Relaxed surfaces of GeLi3 (Fm-3m)

Miller indices refer to the conventional cell with roughly a = 6.1 Å. A slab's termination, or an adsorbate's site, needn't be the most stable one. Unless it was free, the lattice is the bulk crystal's, which may come from another functional.

A (111) slab (6 Ge and 18 Li atoms), relaxed in r2SCAN:
24
Lattice="4.3838 0 0 0 7.593 0 0 0 24.7981" pbc="T T F"
Li 0 2.598 7.357
Li 0 5.364 7.793
Li 2.192 1.025 7.927
Ge 2.192 3.712 8.613
Ge 0 0.15 9.015
Li 2.192 6.3 9.545
Li 0 2.639 9.82
Li 2.192 1.247 10.594
Li 0 5.165 10.556
Li 2.192 3.827 11.414
Li 0 0.014 11.606
Ge 0 2.531 12.399
Ge 2.192 6.327 12.399
Li 0 5.048 13.192
Li 2.192 1.235 13.384
Li 2.192 3.815 14.204
Li 0 7.49 14.242
Li 0 2.423 14.979
Li 2.192 6.355 15.253
Ge 0 4.912 15.783
Ge 2.192 1.35 16.185
Li 2.192 4.037 16.871
Li 0 7.291 17.005
Li 0 2.464 17.441

A (111) slab with H added as an adsorbate (12 Ge, 1 H and 36 Li atoms), relaxed in r2SCAN with the first 26 atoms held:
49
Lattice="4.3838 7.593 0 -4.3838 7.593 0 0 0 24.7981" pbc="T T F"
Li 0 2.598 6.107
Li 0 10.191 6.107
Li 0 5.364 6.543
Li 0 12.957 6.543
Li -2.192 8.618 6.677
Li 2.192 8.618 6.677
Ge -2.192 11.305 7.363
Ge 2.192 11.305 7.363
Ge 0 0.15 7.765
Ge 0 7.743 7.765
Li -2.192 6.3 8.295
Li 2.192 6.3 8.295
Li 0 2.639 8.57
Li 0 10.232 8.57
Li 0 5.165 9.306
Li -2.192 8.84 9.344
Li 2.192 8.84 9.344
Li 0 12.758 9.306
Li -2.192 3.827 10.164
Li 2.192 3.827 10.164
Li 0 0.014 10.356
Li 0 7.607 10.356
Ge 0 2.531 11.149
Ge -2.192 6.327 11.149
Ge 2.192 6.327 11.149
Ge 0 10.124 11.149
Li 0.015 5.045 11.903
Li -0.015 12.638 11.903
Li -2.192 8.834 12.116
Li 2.192 8.823 12.138
Li 2.192 3.796 12.933
Li -2.192 3.949 12.857
Li -0.043 7.443 12.951
Li 0.043 15.036 12.951
Li -0.021 2.383 13.741
Li 0.021 9.976 13.741
Li -2.192 6.346 14.04
Li 2.192 6.344 14.018
Ge -0.014 4.898 14.496
Ge 0.014 12.491 14.496
Ge -2.192 8.931 14.93
Ge 2.192 8.964 15.004
Li 2.192 4.027 15.549
Li -2.192 4.002 15.62
Li 0.004 7.282 15.71
H 2.192 7.514 15.748
Li -0.004 14.875 15.71
Li 0.064 2.483 16.175
Li -0.064 10.076 16.175

A (111) slab with H added as an adsorbate (12 Ge, 1 H and 36 Li atoms), relaxed in r2SCAN with the first 26 atoms held:
49
Lattice="4.3838 7.593 0 -4.3838 7.593 0 0 0 24.7981" pbc="T T F"
Li 0 2.598 6.107
Li 0 10.191 6.107
Li 0 5.364 6.543
Li 0 12.957 6.543
Li -2.192 8.618 6.677
Li 2.192 8.618 6.677
Ge -2.192 11.305 7.363
Ge 2.192 11.305 7.363
Ge 0 0.15 7.765
Ge 0 7.743 7.765
Li -2.192 6.3 8.295
Li 2.192 6.3 8.295
Li 0 2.639 8.57
Li 0 10.232 8.57
Li 0 5.165 9.306
Li -2.192 8.84 9.344
Li 2.192 8.84 9.344
Li 0 12.758 9.306
Li -2.192 3.827 10.164
Li 2.192 3.827 10.164
Li 0 0.014 10.356
Li 0 7.607 10.356
Ge 0 2.531 11.149
Ge -2.192 6.327 11.149
Ge 2.192 6.327 11.149
Ge 0 10.124 11.149
Li -0.005 5.035 11.892
Li 0.016 12.657 11.917
Li -2.201 8.834 12.084
Li 2.208 8.839 12.111
Li -2.174 3.829 12.909
Li 2.21 3.915 12.856
Li 0.083 7.426 12.924
Li 0.014 15.093 12.999
Li 0.022 2.459 13.715
Li 0.039 10.022 13.759
Li -2.164 6.343 13.994
Li 2.243 6.355 13.982
Ge 0.041 4.946 14.472
Ge 0.046 12.525 14.507
Ge 2.231 8.933 14.889
Ge -2.17 8.918 14.987
Li -2.127 4.012 15.531
Li 2.231 4.048 15.529
Li 0.145 7.307 15.685
Li -0.078 14.857 15.73
Li 0.003 2.388 16.163
Li 0.106 10.091 16.187
H -2.988 8.484 16.338

A (111) slab with H added as an adsorbate (12 Ge, 1 H and 36 Li atoms), relaxed in r2SCAN with the first 26 atoms held:
49
Lattice="4.3838 7.593 0 -4.3838 7.593 0 0 0 24.7981" pbc="T T F"
Li 0 2.598 6.107
Li 0 10.191 6.107
Li 0 5.364 6.543
Li 0 12.957 6.543
Li -2.192 8.618 6.677
Li 2.192 8.618 6.677
Ge -2.192 11.305 7.363
Ge 2.192 11.305 7.363
Ge 0 0.15 7.765
Ge 0 7.743 7.765
Li -2.192 6.3 8.295
Li 2.192 6.3 8.295
Li 0 2.639 8.57
Li 0 10.232 8.57
Li 0 5.165 9.306
Li -2.192 8.84 9.344
Li 2.192 8.84 9.344
Li 0 12.758 9.306
Li -2.192 3.827 10.164
Li 2.192 3.827 10.164
Li 0 0.014 10.356
Li 0 7.607 10.356
Ge 0 2.531 11.149
Ge -2.192 6.327 11.149
Ge 2.192 6.327 11.149
Ge 0 10.124 11.149
Li 0 5.037 11.928
Li 0 12.648 11.944
Li -2.199 8.851 12.122
Li 2.199 8.851 12.122
Li -2.197 3.832 12.986
Li 2.197 3.832 12.986
Li 0 7.59 12.987
Li 0 15.105 12.996
Li 0 2.448 13.698
Li 0 10.075 13.74
Li -2.203 6.4 14.009
Li 2.203 6.4 14.009
Ge 0 4.972 14.522
Ge 0 12.567 14.542
Ge -2.197 8.982 14.919
Ge 2.197 8.982 14.919
Li -2.189 4.055 15.608
Li 2.189 4.055 15.608
Li 0 7.419 15.693
Li 0 14.935 15.745
H 0 4.54 16.12
Li 0 2.474 16.156
Li 0 10.109 16.183

A (111) slab with CH3 added as an adsorbate (1 C, 12 Ge, 3 H and 36 Li atoms), relaxed in r2SCAN with the first 26 atoms held:
52
Lattice="4.3838 7.593 0 -4.3838 7.593 0 0 0 24.7981" pbc="T T F"
Li 0 2.598 6.107
Li 0 10.191 6.107
Li 0 5.364 6.543
Li 0 12.957 6.543
Li -2.192 8.618 6.677
Li 2.192 8.618 6.677
Ge -2.192 11.305 7.363
Ge 2.192 11.305 7.363
Ge 0 0.15 7.765
Ge 0 7.743 7.765
Li -2.192 6.3 8.295
Li 2.192 6.3 8.295
Li 0 2.639 8.57
Li 0 10.232 8.57
Li 0 5.165 9.306
Li -2.192 8.84 9.344
Li 2.192 8.84 9.344
Li 0 12.758 9.306
Li -2.192 3.827 10.164
Li 2.192 3.827 10.164
Li 0 0.014 10.356
Li 0 7.607 10.356
Ge 0 2.531 11.149
Ge -2.192 6.327 11.149
Ge 2.192 6.327 11.149
Ge 0 10.124 11.149
Li -0.034 5.085 11.988
Li -2.192 8.845 12.019
Li 2.192 8.873 12.034
Li 0.034 12.678 11.988
Li 2.192 3.926 12.632
Li 2.192 11.295 12.797
Li 0.266 7.507 13.072
Li 4.117 7.507 13.072
Li -0.018 2.567 13.695
Li 0.018 10.16 13.695
Li -2.192 6.197 13.932
Li 2.192 6.205 13.986
Ge 0.123 4.973 14.821
Ge 2.192 8.991 14.78
Ge -0.123 12.566 14.821
Ge -2.192 11.033 15.112
Li -2.192 3.934 15.469
Li -0.041 2.594 16.228
Li 0.888 7.208 16.249
Li 3.496 7.208 16.249
Li 0.041 10.187 16.228
Li 2.192 5.079 16.973
C 2.192 6.867 18.017
H 1.336 7.505 18.295
H 3.048 7.505 18.295
H 2.192 6.104 18.817

A (111) slab with CH3 added as an adsorbate (1 C, 12 Ge, 3 H and 36 Li atoms), relaxed in r2SCAN with the first 26 atoms held:
52
Lattice="4.3838 7.593 0 -4.3838 7.593 0 0 0 24.7981" pbc="T T F"
Li 0 2.598 6.107
Li 0 10.191 6.107
Li 0 5.364 6.543
Li 0 12.957 6.543
Li -2.192 8.618 6.677
Li 2.192 8.618 6.677
Ge -2.192 11.305 7.363
Ge 2.192 11.305 7.363
Ge 0 0.15 7.765
Ge 0 7.743 7.765
Li -2.192 6.3 8.295
Li 2.192 6.3 8.295
Li 0 2.639 8.57
Li 0 10.232 8.57
Li 0 5.165 9.306
Li -2.192 8.84 9.344
Li 2.192 8.84 9.344
Li 0 12.758 9.306
Li -2.192 3.827 10.164
Li 2.192 3.827 10.164
Li 0 0.014 10.356
Li 0 7.607 10.356
Ge 0 2.531 11.149
Ge -2.192 6.327 11.149
Ge 2.192 6.327 11.149
Ge 0 10.124 11.149
Li 0 12.654 11.938
Li -0.001 5.046 11.965
Li -2.199 8.843 12.117
Li 2.199 8.842 12.117
Li -2.171 11.413 12.943
Li 2.172 11.413 12.943
Li 0.001 7.565 12.984
Li 0.001 15.114 12.999
Li 0.001 2.46 13.713
Li 0 10.056 13.742
Li -2.206 6.385 13.985
Li 2.208 6.385 13.985
Ge 0.002 12.552 14.535
Ge 0.002 4.965 14.571
Ge -2.201 8.941 14.916
Ge 2.202 8.942 14.915
Li -2.186 3.991 15.526
Li 2.189 3.99 15.524
Li 0.002 7.418 15.631
Li 0.001 14.905 15.727
Li 0 2.424 16.171
Li 0.003 10.093 16.188
C 0.004 4.806 16.714
H -0.87 4.29 17.156
H 0.878 4.293 17.158
H 0 5.78 17.214
